Relaxed surfaces of CsNbTeO6 (P312)

Miller indices refer to the conventional cell with roughly a = 5.4 Å, c = 6.8 Å. A slab's termination, or an adsorbate's site, needn't be the most stable one. Unless it was free, the lattice is the bulk crystal's, which may come from another functional.

A (2-1-12) slab (5 Cs, 5 Nb, 30 O and 5 Te atoms), relaxed in r2SCAN:
45
Lattice="8.5742 0 0 0 9.2226 0 0 0 25.2275" pbc="T T F"
O 0.455 9.143 7.777
O 2.498 6.739 7.914
O 2.633 2.369 8.054
Cs 5.271 0.039 8.479
Nb 1.252 1.537 8.685
O 8.306 2.806 8.701
O 8.157 6.748 8.681
Te 1.272 7.708 8.776
O 2.313 9.172 9.448
O 6.773 4.562 10.29
Cs 3.62 4.663 10.352
Nb 7.892 6.136 10.541
O 0.912 1.846 10.643
O 6.518 1.832 10.626
Te 8.005 3.068 10.593
O 1.107 7.103 10.585
O 6.431 7.505 10.698
O 0.584 4.569 10.832
O 5.052 9.216 12.313
O 7.758 2.851 12.506
O 7.705 6.459 12.515
Nb 6.248 1.572 12.614
Te 6.248 7.725 12.614
Cs 1.961 9.135 12.614
O 4.738 2.851 12.721
O 4.791 6.459 12.713
O 7.444 9.216 12.915
O 3.338 4.569 14.395
O 6.065 7.505 14.53
O 3.01 1.846 14.585
O 5.978 1.832 14.601
Te 4.491 3.068 14.635
O 2.815 7.103 14.643
Nb 4.604 6.136 14.686
O 5.724 4.562 14.938
Cs 0.302 4.663 14.875
O 1.609 9.172 15.78
Nb 2.67 1.537 16.542
O 4.191 2.806 16.527
O 4.339 6.748 16.547
Te 2.65 7.708 16.452
Cs 7.225 0.039 16.748
O 1.289 2.369 17.173
O 1.424 6.739 17.313
O 3.467 9.143 17.45
